Relaxed surfaces of Nd2O3 (C2/m)

Miller indices refer to the conventional cell with roughly a = 14.4 Å, b = 3.7 Å, c = 9.0 Å, beta = 100.3°. A slab's termination, or an adsorbate's site, needn't be the most stable one. Unless it was free, the lattice is the bulk crystal's, which may come from another functional.

A (20-1) slab (12 Nd and 18 O atoms), relaxed in r2SCAN:
30
Lattice="3.6928 0 0 1.8464 10.5423 0 0 0 26.4263" pbc="T T F"
O 3.693 8.286 7.819
O 3.693 1.256 7.851
Nd 1.846 9.483 8.457
Nd 1.846 2.3 8.68
O 1.846 4.784 8.794
Nd 3.693 6.219 8.945
O 1.846 7.711 10.044
O 1.846 0.106 10.119
O 3.693 2.936 10.365
O 3.693 5.771 11.35
Nd 1.846 4.275 11.493
Nd 3.693 8.184 11.637
Nd 3.693 0.983 11.658
O 1.846 9.393 12.5
O 1.846 2.056 12.61
O 1.846 4.599 13.816
O 3.693 7.804 13.927
Nd 3.693 5.672 14.768
Nd 1.846 9.013 14.789
Nd 1.846 2.38 14.934
O 3.693 0.884 15.076
O 3.693 3.719 16.062
O 1.846 6.549 16.307
O 3.693 9.486 16.383
Nd 3.693 0.436 17.481
O 1.846 1.871 17.633
Nd 1.846 4.355 17.746
Nd 3.693 7.715 17.97
O 3.693 5.4 18.576
O 1.846 8.912 18.607

A (401) slab (24 Nd and 36 O atoms), relaxed in r2SCAN:
60
Lattice="3.6928 0 0 -1.8464 20.5351 0 0 0 27.607" pbc="T T F"
O 0 18.322 8.102
O 0 4.483 8.252
O 1.846 11.578 8.527
O 0 15.218 8.618
Nd 1.846 17.076 8.746
Nd 0 10.312 9.033
Nd 1.846 3.442 9.068
O 1.846 8.474 9.206
Nd 0 6.622 9.319
Nd 1.846 13.747 9.307
O 0 1.423 9.437
Nd 0 20.19 9.404
O 1.846 5.502 10.085
O 1.846 18.996 10.095
O 0 13.135 10.676
O 1.846 16.077 10.998
O 0 10.047 11.231
O 1.846 3.069 11.444
O 0 7.054 11.612
Nd 0 1.717 11.908
Nd 1.846 8.683 11.94
O 0 20.495 12.016
Nd 0 15.219 12.167
Nd 1.846 18.534 12.325
Nd 1.846 5.313 12.396
Nd 0 11.886 12.682
O 1.846 13.531 12.973
O 0 17.416 13.029
O 1.846 10.543 13.399
O 0 4.708 13.664
O 1.846 7.37 13.943
O 0 1.534 14.208
O 0 15.196 14.578
O 1.846 19.081 14.634
Nd 1.846 0.192 14.925
Nd 0 6.765 15.211
Nd 1.846 14.079 15.282
Nd 0 17.394 15.44
O 0 12.118 15.591
Nd 0 3.395 15.667
Nd 1.846 10.36 15.699
O 1.846 5.024 15.995
O 0 9.009 16.163
O 1.846 2.031 16.376
O 1.846 16.536 16.609
O 0 19.478 16.931
O 0 6.576 17.522
O 1.846 13.617 17.512
O 1.846 10.654 18.17
Nd 0 12.423 18.203
Nd 1.846 5.455 18.288
Nd 1.846 18.866 18.3
O 0 3.603 18.401
Nd 0 8.636 18.539
Nd 1.846 1.766 18.574
Nd 1.846 15.537 18.861
O 0 17.394 18.989
O 0 0.5 19.08
O 1.846 7.595 19.355
O 0 14.291 19.505

A (40-1) slab (18 Nd and 27 O atoms), relaxed in r2SCAN:
45
Lattice="3.6928 0 0 1.8464 18.2411 0 0 0 25.705" pbc="T T F"
O 3.693 6.961 7.828
Nd 1.846 8.248 8.244
Nd 1.846 18.09 8.239
O 1.846 1.067 8.29
O 1.846 13.077 8.713
O 1.846 16.028 9.091
O 3.693 9.685 9.307
Nd 3.693 14.34 9.307
Nd 3.693 5.417 9.614
O 1.846 4.096 9.962
O 1.846 7.152 10.129
Nd 1.846 11.312 10.156
O 3.693 0.443 10.367
Nd 1.846 1.846 10.636
O 3.693 12.514 10.974
O 3.693 15.363 11.396
Nd 3.693 8.24 11.532
Nd 1.846 16.746 11.702
O 1.846 9.642 11.875
O 3.693 2.846 12.012
O 3.693 5.853 11.954
Nd 1.846 4.581 12.67
O 1.846 0 12.852
Nd 3.693 13.66 13.035
O 1.846 15.395 13.693
O 3.693 8.599 13.83
O 1.846 12.388 13.751
Nd 3.693 1.495 14.003
Nd 1.846 10.002 14.173
O 1.846 2.878 14.309
O 1.846 5.727 14.731
Nd 3.693 16.395 15.069
O 1.846 17.799 15.338
Nd 3.693 6.929 15.549
O 3.693 11.089 15.576
O 3.693 14.145 15.743
Nd 1.846 12.824 16.091
Nd 1.846 3.901 16.398
O 1.846 8.556 16.398
O 3.693 2.213 16.614
O 3.693 5.164 16.992
O 3.693 17.175 17.415
Nd 3.693 0.151 17.466
Nd 3.693 9.993 17.461
O 1.846 11.28 17.877

A (110) slab (18 Nd and 27 O atoms), relaxed in r2SCAN:
45
Lattice="7.4505 0 0 -1.4924 8.8911 0 0 0 27.1668" pbc="T T F"
O 4.617 6.522 8.192
O 2.488 0.047 8.748
Nd -0.698 7.354 8.693
O 1.364 6.052 9.041
Nd 2.882 7.667 9.246
Nd 4.533 4.687 9.608
O 6.251 3.186 9.866
O 5.776 8.794 10.27
O 6.352 5.87 10.354
Nd 0.709 4.436 10.538
Nd 2.034 1.119 10.716
O 2.949 3.349 10.795
O 4.092 0.15 11.144
O 3.654 6.194 11.339
Nd 5.943 1.571 11.417
Nd 5.787 7.121 12.157
O 0.492 2.414 12.319
O 0.147 8.501 12.444
O 0.916 5.448 12.586
Nd 2.159 7.475 12.891
Nd 3.441 4.342 13.081
O 5.216 2.853 13.281
O 4.585 8.661 13.583
O 5.447 5.578 13.886
Nd -0.229 4.089 14.085
Nd 1.054 0.955 14.276
O 2.297 2.982 14.58
O 1.573 8.821 14.723
O 2.72 6.017 14.848
Nd 4.876 1.309 15.01
Nd 4.72 6.859 15.75
O 7.009 2.236 15.828
O -0.88 8.28 16.022
O 0.263 5.081 16.372
Nd 1.178 7.311 16.451
Nd 2.503 3.994 16.629
O 4.311 2.56 16.812
O 3.395 8.527 16.897
O 4.413 5.244 17.301
Nd 6.13 3.743 17.559
Nd 0.33 0.764 17.92
O 1.849 2.378 18.125
O 0.724 8.383 18.419
Nd 3.911 1.076 18.474
O 6.046 1.909 18.975
